Relaxed structures from a DFT study of these cases:
- an O vacancy near the interface of amorphous Al2O3 on bixbyite In2O3(001)
- an O vacancy with added H near the interface of amorphous Al2O3 on bixbyite In2O3(001)

They can include metastable forms and reference structures, such as a clean host or a free molecule. Learned potentials proposed many of the starting structures, and made any amorphous part.

A periodic cell (Al44HIn48O137, charge +1), relaxed in r2SCAN:
230
Lattice="10.1571 0 0 0 10.1571 0 0 0 26.5713" pbc="T T T"
O 6.479 4.039 0.12
O 1.985 4.507 0.294
O 3.893 9.493 0.355
In 2.699 7.79 0.956
In 7.889 2.712 1.113
In 0.1 4.97 1.101
In 7.618 7.772 1.145
In 0.228 9.85 1.064
In 5.311 0.591 1.247
In 2.719 2.78 1.258
In 5.375 5.448 1.282
O 9.333 1.26 2.095
O 1.22 6.45 2.145
O 6.325 9.114 2.137
O 4.216 4.047 2.237
O 4.026 6.81 2.346
O 1.736 9.189 2.414
O 8.749 4.147 2.486
O 6.817 6.359 2.536
O 9.092 8.676 2.47
O 3.685 1.347 2.557
O 6.522 1.76 2.627
O 1.385 3.647 2.695
In 7.845 0.14 3.322
In 2.675 5.261 3.32
In 0.499 7.78 3.65
In 9.989 2.685 3.687
In 5.536 7.781 3.674
In 4.94 2.693 3.769
In 2.68 0.168 3.998
In 7.812 5.242 4.068
O 1.366 1.719 4.841
O 6.462 3.697 4.837
O 9.128 6.827 4.806
O 4.023 8.743 4.769
O 8.758 1.284 4.876
O 3.676 4.158 4.915
O 1.75 6.373 4.888
O 6.81 9.212 4.858
O 6.337 6.458 5.245
O 1.269 9.125 5.216
O 4.117 1.354 5.286
O 9.228 4.048 5.268
In 0.174 0.513 6.225
In 2.704 2.725 6.225
In 7.797 2.714 6.234
In 5.238 4.918 6.242
In 0.18 5.604 6.222
In 2.691 7.795 6.219
In 7.777 7.799 6.206
In 5.25 9.986 6.207
O 6.354 1.382 7.194
O 1.288 4.069 7.22
O 4.118 6.457 7.207
O 9.206 9.137 7.183
O 1.741 1.303 7.593
O 6.815 4.142 7.569
O 8.753 6.381 7.555
O 6.435 8.771 7.627
O 3.665 9.226 7.556
O 9.136 1.745 7.651
O 4.039 3.68 7.684
O 1.362 6.835 7.66
In 7.774 0.186 8.396
In 2.703 5.26 8.438
In 4.887 7.815 8.743
In 0.525 2.722 8.761
In 5.588 2.724 8.776
In 9.972 7.804 8.754
In 2.716 0.199 9.107
In 7.787 5.272 9.085
O 6.435 6.853 9.837
O 9.141 3.691 9.859
O 1.356 8.789 9.884
O 8.741 9.242 9.94
O 6.815 1.295 9.957
O 4.042 1.767 9.964
O 1.743 4.148 10.011
O 3.659 6.399 9.974
O 6.376 4.09 10.315
O 9.212 6.46 10.334
O 4.127 9.178 10.335
O 1.285 1.393 10.369
In 5.227 0.557 11.333
In 7.81 2.743 11.257
In 0.16 4.9 11.3
In 5.262 5.637 11.277
In 2.701 7.844 11.283
In 7.75 7.814 11.262
In 0.152 10.019 11.281
In 2.693 2.712 11.371
O 4.164 4.062 12.236
O 1.264 6.452 12.307
O 6.316 9.166 12.303
O 9.237 1.416 12.372
O 6.475 1.83 12.645
O 8.758 4.147 12.614
O 6.791 6.423 12.597
O 9.122 8.794 12.622
O 4.039 6.929 12.695
O 1.69 9.204 12.671
O 1.393 3.681 12.82
O 3.649 1.349 12.878
In 7.774 0.175 13.381
In 2.771 5.319 13.383
In 0.417 7.736 13.771
In 9.978 2.74 13.941
In 4.99 2.75 13.852
In 5.517 7.851 13.92
In 7.835 5.342 14.104
In 2.551 0.097 14.258
H 6.516 3.832 14.816
O 8.877 7.029 14.775
O 4.072 4.493 14.893
O 4.162 9.122 14.996
O 7.022 9.169 15.046
O 1.05 1.381 15.089
O 8.717 0.937 15.246
O 2.03 6.253 15.196
O 5.752 1.379 15.282
O 9.206 4.159 15.278
O 6.169 6.304 15.254
O 1.114 8.847 15.484
Al 7.963 7.98 15.949
Al 10.148 0.091 16.101
Al 4.676 0.212 16.137
Al 7.176 0.75 16.148
Al 5.743 4.793 16.078
O 1.528 3.834 16.307
Al 2.964 4.907 16.258
O 3.283 1.192 16.37
Al 10.118 4.742 16.642
Al 1.554 7.309 16.627
Al 1.822 2.066 16.761
O 9.08 9.015 16.933
O 0.007 6.459 17.125
O 4.504 4.087 17.189
O 7.231 4.809 17.245
O 5.96 10.029 17.32
O 7.071 7.543 17.393
O 0.603 0.981 17.553
O 7.392 1.859 17.576
O 2.751 6.126 17.554
O 1.352 8.362 18.125
Al 7.844 3.419 18.213
O 9.608 3.855 18.162
Al 7.441 6.168 18.398
Al 9.735 8.064 18.387
O 2.302 2.803 18.453
O 4.187 8.52 18.535
Al 4.049 3.149 18.607
Al 5.875 8.255 18.56
Al 6.5 0.816 18.807
Al 0.692 0.599 19.304
O 4.917 1.73 19.331
Al 0.853 3.524 19.274
Al 2.825 5.805 19.263
Al 2.673 8.685 19.271
O 6.052 6.565 19.385
O 8.789 6.845 19.433
O 6.874 3.875 19.634
O 6.744 9.379 19.613
O 9.639 9.453 19.635
O 2.373 0.199 19.827
O 3.995 4.512 19.76
O 1.403 5.012 19.99
O 7.674 1.384 20.126
O 0.21 2.122 20.139
O 2.478 7.224 20.307
Al 5.939 5.369 20.692
Al 8.171 9.794 20.709
Al 3.925 0.96 20.796
Al 6.531 2.565 20.943
Al 8.566 6.762 21.259
Al 9.251 2.21 21.575
O 3.15 2.461 21.568
Al 3.827 4.237 21.588
O 4.501 6.105 21.57
Al 1.643 6.189 21.649
O 5.545 1.213 21.727
O 7.368 5.614 21.729
O 5.535 3.876 21.779
O 7.845 8.33 21.81
O 3.777 9.462 21.787
O 9.175 0.485 22.038
O 10.057 6.166 22.031
O 7.786 2.928 22.131
Al 4.021 7.664 22.223
O 0.134 3.364 22.472
O 2.376 4.686 22.475
Al 1.807 2.831 22.772
O 1.508 0.955 22.942
O 2.391 7.366 22.855
Al 6.995 4.214 23.12
Al 2.959 10.132 23.208
Al 0.026 0.066 23.419
Al 9.994 4.938 23.401
Al 6.938 8.3 23.39
Al 5.745 1.184 23.476
O 5.214 7.785 23.576
O 0.125 8.565 23.97
O 6.928 10.036 23.988
O 4.128 0.916 24.128
O 6.185 2.729 24.168
O 8.475 4.668 24.189
O 6.165 5.396 24.169
O 7.964 7.381 24.461
O 1.66 3.2 24.553
O 0.896 5.869 24.556
Al 1.769 7.707 24.554
O 2.508 9.352 24.672
O 9.519 1.072 24.785
Al 4.859 6.373 24.88
O 4.103 4.579 25.19
Al 2.336 4.896 25.205
Al 7.516 5.795 25.28
Al 7.95 0.375 25.38
Al 9.462 7.785 25.413
O 3.15 6.805 25.471
Al 0.496 2.283 25.563
Al 5.272 3.287 25.563
Al 3.251 0.486 25.75
O 6.036 6.731 26.299
O 0.895 8.078 26.338
O 8.631 9.168 26.315
O 4.237 2.03 26.434
O 1.619 1.199 26.517
O 6.968 1.19 26.526
O 9.616 3.247 26.561
O 8.815 6.348 26.559

A periodic cell (Al44HIn48O137, charge +1), relaxed in r2SCAN:
230
Lattice="10.1571 0 0 0 10.1571 0 0 0 26.5713" pbc="T T T"
O 6.5 4.051 0.12
O 1.971 4.53 0.272
O 3.887 9.491 0.343
In 2.686 7.789 0.948
In 7.883 2.713 1.114
In 0.092 4.978 1.078
In 7.607 7.773 1.138
In 0.219 9.851 1.062
In 5.297 0.591 1.245
In 2.712 2.801 1.236
In 5.352 5.45 1.254
O 9.319 1.26 2.092
O 1.204 6.456 2.135
O 6.314 9.115 2.13
O 4.207 4.051 2.228
O 4.011 6.809 2.333
O 1.724 9.185 2.407
O 3.667 1.353 2.544
O 8.744 4.154 2.478
O 6.796 6.358 2.521
O 9.078 8.678 2.464
O 6.509 1.761 2.623
O 1.375 3.649 2.68
In 7.829 0.14 3.317
In 2.659 5.262 3.307
In 0.481 7.778 3.642
In 9.977 2.692 3.676
In 5.519 7.779 3.661
In 4.918 2.694 3.76
In 2.661 0.172 3.984
In 7.791 5.243 4.053
O 1.346 1.719 4.831
O 6.44 3.699 4.828
O 9.105 6.828 4.801
O 4.003 8.742 4.753
O 8.74 1.287 4.869
O 3.653 4.156 4.906
O 1.728 6.369 4.877
O 6.79 9.211 4.85
O 6.316 6.457 5.235
O 1.246 9.126 5.204
O 4.094 1.354 5.278
O 9.204 4.048 5.258
In 0.15 0.512 6.215
In 2.679 2.722 6.218
In 7.774 2.714 6.22
In 5.215 4.918 6.231
In 0.155 5.602 6.21
In 2.667 7.793 6.202
In 7.752 7.797 6.2
In 5.225 9.983 6.194
O 6.331 1.38 7.179
O 1.254 4.061 7.209
O 4.09 6.455 7.193
O 9.18 9.138 7.173
O 3.634 9.222 7.536
O 1.706 1.299 7.584
O 9.104 1.751 7.648
O 6.794 4.139 7.563
O 8.728 6.375 7.555
O 1.334 6.833 7.643
O 6.407 8.77 7.619
O 4.016 3.682 7.673
In 7.746 0.186 8.385
In 2.67 5.256 8.417
In 4.853 7.812 8.728
In 9.943 7.796 8.744
In 0.486 2.717 8.759
In 5.564 2.718 8.759
In 2.666 0.174 9.091
In 7.762 5.264 9.086
O 6.398 6.841 9.819
O 6.783 1.293 9.947
O 4.005 1.747 9.914
O 9.109 3.677 9.911
O 1.315 8.768 9.884
O 8.715 9.235 9.922
O 1.702 4.144 9.986
O 3.616 6.392 9.957
O 6.364 4.079 10.31
O 9.178 6.449 10.344
O 4.08 9.159 10.312
O 1.234 1.373 10.36
In 5.213 5.613 11.24
In 7.706 7.839 11.235
In 5.185 0.549 11.298
In 2.665 2.693 11.318
In 7.764 2.719 11.277
In 0.133 4.891 11.303
In 2.67 7.825 11.28
In 0.102 10.001 11.291
O 4.118 4.04 12.167
O 6.28 9.176 12.234
O 1.232 6.418 12.342
O 9.146 1.374 12.369
O 6.761 6.413 12.551
O 9.069 8.778 12.64
O 1.666 9.181 12.649
O 6.396 1.873 12.656
O 8.757 4.11 12.738
O 4.013 6.887 12.686
O 3.599 1.278 12.806
O 1.336 3.641 12.761
In 2.743 5.268 13.382
In 7.647 0.149 13.47
In 0.381 7.744 13.761
In 10.039 2.628 13.895
In 4.827 2.666 13.859
In 5.513 7.775 13.882
In 7.794 5.37 14.048
In 2.588 0.005 14.265
O 3.78 4.167 14.816
O 8.915 6.908 14.84
O 6.992 8.909 14.888
O 4.29 9.182 14.919
O 1.122 1.337 15.065
O 8.765 0.972 15.198
O 6.043 1.434 15.232
O 6.105 6.029 15.179
O 2.187 6.246 15.246
H 6.613 3.635 15.259
O 1.103 8.831 15.435
O 8.968 3.629 15.544
Al 7.596 2.17 15.822
Al 4.943 0.261 16.024
Al 8.024 8.027 15.95
Al 0.028 0.087 16.089
O 3.471 1.272 16.181
O 1.476 3.796 16.291
Al 2.985 4.859 16.275
Al 6.035 4.773 16.367
Al 1.949 2.05 16.678
Al 10.044 4.559 16.725
Al 1.566 7.135 16.695
O 9.146 9.001 16.945
O 4.62 4.102 17.13
O 0.015 6.291 17.078
O 7.048 7.529 17.319
O 7.49 4.836 17.439
O 0.702 1.004 17.515
O 5.626 9.896 17.537
O 7.367 2.057 17.566
O 2.752 5.997 17.666
O 1.403 8.367 18.033
O 2.438 2.808 18.404
O 9.745 3.852 18.378
Al 7.641 6.31 18.418
Al 9.823 8.221 18.447
Al 7.997 3.409 18.524
Al 5.862 8.277 18.548
Al 4.17 3.184 18.565
Al 6.525 0.81 18.691
O 4.139 7.939 18.884
Al 0.799 0.723 19.283
Al 2.611 8.673 19.302
O 5.006 1.784 19.351
Al 1.112 3.591 19.37
Al 3.309 6.156 19.402
O 6.251 6.598 19.406
O 8.935 6.978 19.461
O 6.841 9.402 19.571
O 9.746 9.592 19.635
O 2.49 0.233 19.713
O 4.279 4.539 19.674
O 6.897 3.919 19.751
O 7.719 1.476 20.017
O 0.354 2.186 20.202
O 1.873 4.9 20.247
O 2.148 7.33 20.326
Al 5.952 5.343 20.622
Al 8.223 9.865 20.681
Al 3.963 0.993 20.768
Al 6.51 2.578 20.947
O 4.323 6.266 21.213
Al 8.584 6.803 21.284
Al 3.733 4.226 21.446
O 3.125 2.467 21.498
Al 9.311 2.282 21.603
O 5.569 1.223 21.73
O 7.331 5.689 21.745
Al 1.68 6.171 21.662
O 5.474 3.95 21.816
O 7.901 8.392 21.8
O 3.758 9.507 21.767
O 9.17 0.554 22.031
O 10.069 6.13 22.015
O 7.796 2.966 22.108
Al 4.005 7.724 22.19
O 0.183 3.411 22.52
O 2.526 4.676 22.685
Al 1.859 2.862 22.826
O 1.503 0.981 22.93
O 2.423 7.356 22.874
Al 6.962 4.245 23.103
Al 2.948 0.006 23.198
Al 0.02 0.085 23.408
Al 9.971 4.969 23.421
Al 6.953 8.307 23.355
Al 5.747 1.195 23.485
O 5.232 7.754 23.488
O 0.124 8.579 23.949
O 6.917 10.035 23.986
O 4.119 0.942 24.113
O 6.188 2.74 24.166
O 8.449 4.679 24.183
O 6.14 5.408 24.172
O 7.966 7.384 24.436
O 1.692 3.155 24.606
O 0.883 5.879 24.564
Al 1.774 7.72 24.551
O 2.507 9.371 24.656
O 9.512 1.073 24.781
Al 4.847 6.378 24.892
Al 2.35 4.881 25.163
O 4.129 4.603 25.307
Al 7.501 5.806 25.276
Al 7.942 0.375 25.379
Al 9.461 7.79 25.397
O 3.154 6.83 25.457
Al 0.489 2.269 25.578
Al 5.29 3.287 25.578
Al 3.243 0.493 25.749
O 6.037 6.755 26.29
O 0.892 8.089 26.32
O 8.625 9.167 26.306
O 4.237 2.026 26.43
O 1.608 1.185 26.532
O 6.956 1.195 26.517
O 8.807 6.358 26.546
O 9.606 3.244 26.557

A periodic cell (Al44HIn48O137, net moment 1 μB), relaxed in r2SCAN:
230
Lattice="10.1571 0 0 0 10.1571 0 0 0 26.5713" pbc="T T T"
O 6.505 4.052 0.099
O 1.964 4.516 0.262
O 3.887 9.475 0.334
In 2.679 7.777 0.951
In 7.88 2.704 1.11
In 0.09 4.964 1.085
In 7.608 7.762 1.14
In 0.214 9.84 1.063
In 5.293 0.579 1.243
In 2.709 2.793 1.237
In 5.355 5.442 1.258
O 9.314 1.253 2.077
O 1.203 6.449 2.127
O 6.313 9.105 2.121
O 4.207 4.038 2.216
O 4.01 6.799 2.323
O 1.723 9.177 2.396
O 3.664 1.343 2.534
O 8.737 4.145 2.469
O 6.797 6.349 2.514
O 9.077 8.67 2.455
O 6.506 1.754 2.608
O 1.366 3.647 2.669
In 7.825 0.132 3.317
In 2.658 5.256 3.31
In 0.478 7.769 3.643
In 9.973 2.685 3.676
In 5.515 7.772 3.663
In 4.918 2.685 3.758
In 2.659 0.164 3.983
In 7.789 5.235 4.054
O 3.996 8.736 4.745
O 1.345 1.712 4.818
O 6.439 3.691 4.819
O 9.1 6.822 4.79
O 6.785 9.205 4.844
O 8.736 1.281 4.859
O 3.653 4.149 4.895
O 1.725 6.364 4.87
O 9.202 4.04 5.249
O 6.313 6.45 5.226
O 1.241 9.12 5.194
O 4.093 1.347 5.268
In 0.146 0.503 6.211
In 2.676 2.716 6.214
In 7.767 2.707 6.22
In 5.212 4.913 6.23
In 0.151 5.597 6.21
In 2.664 7.789 6.202
In 7.749 7.791 6.2
In 5.221 9.978 6.198
O 6.323 1.376 7.186
O 1.256 4.059 7.196
O 4.091 6.452 7.189
O 9.176 9.132 7.171
O 8.726 6.37 7.545
O 3.632 9.218 7.533
O 1.702 1.293 7.571
O 9.097 1.74 7.634
O 6.786 4.134 7.556
O 1.334 6.831 7.64
O 6.405 8.763 7.618
O 4.01 3.676 7.667
In 7.74 0.183 8.39
In 2.672 5.256 8.418
In 0.477 2.718 8.74
In 4.853 7.804 8.731
In 9.946 7.798 8.742
In 5.555 2.717 8.764
In 2.663 0.172 9.085
In 7.76 5.259 9.076
O 6.401 6.835 9.825
O 3.999 1.743 9.923
O 9.101 3.676 9.877
O 1.315 8.77 9.89
O 8.713 9.242 9.928
O 6.776 1.289 9.964
O 1.695 4.147 9.976
O 3.622 6.386 9.965
O 1.224 1.379 10.342
O 6.355 4.075 10.311
O 9.181 6.458 10.329
O 4.079 9.154 10.311
In 7.71 7.83 11.23
In 5.178 0.539 11.299
In 2.642 2.695 11.304
In 7.764 2.724 11.274
In 0.13 4.9 11.279
In 5.232 5.616 11.258
In 2.671 7.825 11.283
In 0.105 10.015 11.286
O 4.108 4.037 12.158
O 6.269 9.166 12.242
O 9.16 1.388 12.395
O 1.223 6.433 12.35
O 6.794 6.427 12.588
O 9.073 8.785 12.637
O 6.41 1.865 12.698
O 8.737 4.131 12.654
O 4.021 6.877 12.694
O 1.665 9.195 12.661
O 3.574 1.269 12.816
O 1.344 3.657 12.76
In 7.674 0.135 13.418
In 2.727 5.273 13.375
In 4.796 2.691 13.794
In 0.396 7.774 13.768
In 9.992 2.731 13.912
In 5.52 7.759 13.895
In 7.933 5.415 14.079
In 2.548 0.041 14.285
O 3.81 4.201 14.816
O 8.933 7.034 14.891
O 6.954 8.974 14.909
O 4.188 9.063 14.986
O 1.044 1.397 15.092
O 8.674 1.069 15.24
O 6.151 5.935 15.164
O 5.776 1.367 15.26
O 2.169 6.268 15.253
H 6.816 3.485 15.389
O 9.222 4.121 15.361
O 1.103 8.883 15.461
Al 7.288 1.911 15.886
Al 8.006 8.108 15.969
Al 10.151 0.149 16.115
Al 4.782 0.155 16.09
O 3.328 1.15 16.266
Al 3.039 4.902 16.277
O 1.56 3.853 16.382
Al 6.08 4.702 16.358
Al 1.9 2.079 16.724
Al 0.01 4.743 16.722
Al 1.667 7.272 16.668
O 9.132 9.057 16.969
O 4.655 4.05 17.126
O 0.103 6.473 17.194
O 7.034 7.543 17.318
O 7.504 4.842 17.44
O 0.631 1.062 17.549
O 7.335 2.025 17.619
O 2.85 6.078 17.644
O 5.605 9.886 17.567
O 1.47 8.472 18.028
O 9.775 3.912 18.332
O 2.446 2.782 18.45
Al 7.618 6.316 18.412
Al 9.882 8.129 18.392
Al 8.03 3.433 18.479
Al 4.171 3.171 18.573
Al 5.853 8.267 18.568
Al 6.507 0.78 18.753
O 4.144 7.978 18.961
Al 0.763 0.698 19.291
O 5.001 1.774 19.375
Al 1.105 3.582 19.366
Al 3.338 6.186 19.405
O 6.219 6.569 19.389
Al 2.61 8.703 19.356
O 8.914 6.951 19.46
O 6.833 9.364 19.594
O 9.755 9.524 19.631
O 6.927 3.88 19.741
O 4.293 4.54 19.663
O 2.464 0.258 19.759
O 7.709 1.415 20.064
O 0.306 2.187 20.18
O 1.886 4.886 20.243
O 2.114 7.319 20.308
Al 5.952 5.305 20.603
Al 8.244 9.817 20.678
Al 3.939 0.998 20.784
Al 6.505 2.552 20.948
O 4.304 6.256 21.209
Al 8.579 6.778 21.275
Al 3.715 4.23 21.433
O 3.111 2.473 21.503
Al 9.29 2.257 21.597
O 5.544 1.213 21.742
O 7.323 5.665 21.729
Al 1.672 6.16 21.655
O 5.464 3.935 21.799
O 7.904 8.363 21.806
O 3.746 9.49 21.766
O 9.187 0.525 22.026
O 10.063 6.106 22.007
O 7.781 2.94 22.119
Al 4.002 7.712 22.196
O 0.17 3.39 22.511
O 2.512 4.674 22.683
Al 1.849 2.854 22.824
O 1.507 0.97 22.931
O 2.412 7.351 22.864
Al 6.951 4.23 23.1
Al 2.944 10.144 23.202
Al 0.026 0.07 23.411
Al 9.964 4.949 23.417
Al 6.953 8.291 23.357
Al 5.742 1.181 23.491
O 5.229 7.745 23.485
O 0.117 8.562 23.945
O 6.918 10.022 23.979
O 4.117 0.918 24.117
O 6.173 2.732 24.16
O 8.438 4.664 24.175
O 6.133 5.399 24.157
O 7.96 7.363 24.435
Al 1.763 7.704 24.549
O 1.682 3.149 24.597
O 0.871 5.867 24.555
O 2.495 9.356 24.657
O 9.511 1.062 24.776
Al 4.84 6.358 24.891
Al 2.344 4.876 25.158
O 4.123 4.587 25.294
Al 7.489 5.784 25.28
Al 7.942 0.363 25.376
O 3.145 6.809 25.44
Al 9.454 7.77 25.396
Al 0.486 2.26 25.577
Al 5.283 3.275 25.578
Al 3.237 0.481 25.751
O 6.027 6.74 26.281
O 0.887 8.069 26.311
O 8.621 9.153 26.297
O 4.233 2.016 26.424
O 1.607 1.176 26.521
O 6.949 1.191 26.501
O 9.599 3.237 26.545
O 8.799 6.343 26.542

A periodic cell (Al44HIn48O137, charge +1), relaxed in r2SCAN:
230
Lattice="10.1571 0 0 0 10.1571 0 0 0 26.5713" pbc="T T T"
O 6.492 4.054 0.102
O 1.985 4.499 0.287
O 3.899 9.49 0.342
In 2.702 7.791 0.958
In 7.896 2.719 1.115
In 0.11 4.97 1.109
In 0.237 9.852 1.067
In 5.315 0.589 1.246
In 7.632 7.775 1.155
In 2.731 2.781 1.259
In 5.391 5.454 1.289
O 9.345 1.266 2.086
O 1.236 6.455 2.139
O 6.337 9.118 2.134
O 4.231 4.046 2.228
O 4.039 6.814 2.342
O 1.751 9.195 2.408
O 8.762 4.149 2.485
O 6.834 6.36 2.537
O 9.109 8.68 2.469
O 3.7 1.35 2.55
O 6.536 1.763 2.619
O 1.398 3.655 2.691
In 7.862 0.147 3.325
In 2.694 5.265 3.324
In 10.011 2.687 3.692
In 0.522 7.785 3.655
In 5.557 7.784 3.681
In 4.964 2.701 3.77
In 2.705 0.172 4.001
In 7.837 5.246 4.076
O 1.397 1.726 4.838
O 6.493 3.699 4.837
O 9.154 6.83 4.802
O 4.046 8.749 4.766
O 8.787 1.288 4.872
O 3.707 4.166 4.908
O 1.775 6.382 4.886
O 6.836 9.213 4.852
O 6.366 6.463 5.244
O 1.297 9.13 5.213
O 4.148 1.359 5.277
O 9.261 4.053 5.267
In 0.21 0.52 6.23
In 2.741 2.733 6.226
In 7.834 2.719 6.243
In 5.271 4.923 6.249
In 0.213 5.606 6.23
In 2.721 7.802 6.226
In 7.809 7.804 6.209
In 5.284 9.997 6.209
O 6.393 1.39 7.189
O 1.332 4.076 7.221
O 4.151 6.466 7.206
O 9.242 9.14 7.179
O 8.789 6.387 7.548
O 3.702 9.238 7.55
O 1.791 1.305 7.587
O 9.186 1.748 7.647
O 6.854 4.15 7.57
O 6.472 8.781 7.62
O 4.083 3.687 7.679
O 1.398 6.838 7.663
In 7.816 0.189 8.399
In 2.747 5.264 8.448
In 4.924 7.831 8.742
In 0.593 2.718 8.769
In 5.637 2.736 8.787
In 10.009 7.813 8.758
In 2.779 0.225 9.114
In 7.831 5.275 9.086
O 9.204 3.701 9.82
O 6.479 6.859 9.816
O 6.867 1.303 9.946
O 1.405 8.803 9.873
O 8.789 9.249 9.947
O 4.1 1.793 9.966
O 1.813 4.14 10.026
O 3.699 6.42 9.973
O 6.435 4.09 10.34
O 9.252 6.463 10.323
O 4.179 9.197 10.329
O 1.355 1.4 10.377
In 7.923 2.719 11.221
In 0.227 4.91 11.283
In 5.301 5.669 11.264
In 7.787 7.81 11.261
In 2.735 7.876 11.28
In 0.232 10.011 11.289
In 5.265 0.583 11.369
In 2.776 2.705 11.431
O 4.203 4.13 12.265
O 1.301 6.474 12.28
O 6.355 9.17 12.307
O 9.349 1.402 12.379
O 6.621 1.771 12.62
O 8.864 4.135 12.571
O 6.79 6.462 12.594
O 9.18 8.773 12.611
O 4.049 6.991 12.701
O 1.74 9.204 12.711
O 3.774 1.356 12.856
O 1.475 3.692 12.856
In 7.875 0.141 13.361
In 2.788 5.37 13.383
In 5.558 3.191 13.747
In 0.418 7.691 13.797
In 10.055 2.737 13.938
In 5.506 7.907 13.904
In 7.765 5.223 14.064
In 2.698 0.147 14.219
O 8.826 6.963 14.73
O 4.128 4.923 14.975
O 6.973 9.223 15.044
O 1.137 1.341 15.114
O 1.814 6.207 15.189
O 4.075 9.011 15.179
O 8.69 0.936 15.251
O 5.737 1.644 15.29
O 9.193 4.084 15.28
O 6.263 6.544 15.375
O 1.085 8.819 15.512
H 4.942 1.72 15.852
Al 7.805 7.861 15.89
Al 10.106 0.046 16.088
Al 7.071 0.694 16.099
Al 5.649 4.996 16.071
O 1.541 3.798 16.315
Al 2.908 4.95 16.256
O 3.362 1.102 16.615
Al 10.105 4.721 16.606
Al 1.422 7.302 16.608
Al 1.83 2.011 16.786
Al 4.25 9.756 16.766
O 9.009 8.957 16.868
O 4.444 4.076 17.163
O 7.143 4.84 17.218
O 10.083 6.422 17.16
O 5.921 10.024 17.317
O 0.572 0.943 17.548
O 7.333 1.842 17.549
O 2.712 6.177 17.537
O 7.08 7.577 17.5
Al 7.789 3.423 18.136
O 9.559 3.837 18.13
O 1.254 8.339 18.139
O 4.086 8.662 18.25
Al 9.607 8.04 18.346
Al 7.363 6.133 18.449
O 2.252 2.796 18.479
Al 4.002 3.136 18.584
Al 5.85 8.26 18.586
Al 6.468 0.836 18.796
Al 2.767 5.758 19.226
Al 2.589 8.663 19.23
Al 0.624 0.572 19.295
O 4.882 1.733 19.334
Al 0.787 3.518 19.257
O 5.914 6.588 19.384
O 8.712 6.823 19.464
O 6.863 3.918 19.597
O 9.534 9.445 19.61
O 6.584 9.41 19.681
O 2.329 0.16 19.807
O 3.946 4.501 19.753
O 1.338 5.025 19.967
O 7.636 1.383 20.109
O 0.171 2.107 20.132
O 2.553 7.21 20.253
Al 5.89 5.385 20.714
Al 8.103 9.803 20.723
Al 3.925 0.97 20.812
Al 6.516 2.584 20.921
Al 8.542 6.766 21.279
Al 9.234 2.211 21.575
O 3.131 2.451 21.575
Al 3.799 4.225 21.583
O 4.471 6.09 21.612
Al 1.626 6.183 21.633
O 5.538 1.227 21.729
O 7.328 5.628 21.726
O 5.511 3.873 21.756
O 7.806 8.335 21.815
O 3.769 9.464 21.773
O 9.139 0.486 22.036
O 10.041 6.168 22.028
O 7.772 2.95 22.102
Al 4.005 7.662 22.24
O 2.341 4.681 22.447
O 0.116 3.358 22.47
Al 1.784 2.821 22.77
O 2.356 7.38 22.821
O 1.485 0.945 22.926
Al 6.984 4.218 23.119
Al 2.942 10.132 23.199
Al 0.002 0.065 23.414
Al 9.99 4.935 23.402
Al 6.918 8.304 23.407
Al 5.735 1.19 23.477
O 5.195 7.792 23.584
O 0.109 8.566 23.964
O 6.915 10.042 23.993
O 4.112 0.921 24.114
O 6.18 2.737 24.156
O 8.466 4.671 24.179
O 6.158 5.401 24.163
O 1.652 3.199 24.543
O 0.895 5.867 24.545
O 7.954 7.38 24.461
Al 1.754 7.706 24.547
O 2.506 9.345 24.66
O 9.511 1.078 24.779
Al 4.851 6.366 24.883
O 4.099 4.572 25.176
Al 2.334 4.899 25.204
Al 7.505 5.79 25.288
Al 7.946 0.381 25.384
O 3.14 6.798 25.449
Al 9.452 7.788 25.415
Al 0.494 2.284 25.564
Al 5.274 3.289 25.562
Al 3.25 0.484 25.744
O 6.028 6.731 26.295
O 0.894 8.076 26.328
O 8.628 9.173 26.314
O 4.241 2.029 26.425
O 1.621 1.198 26.506
O 6.963 1.207 26.518
O 9.616 3.255 26.553
O 8.813 6.35 26.556
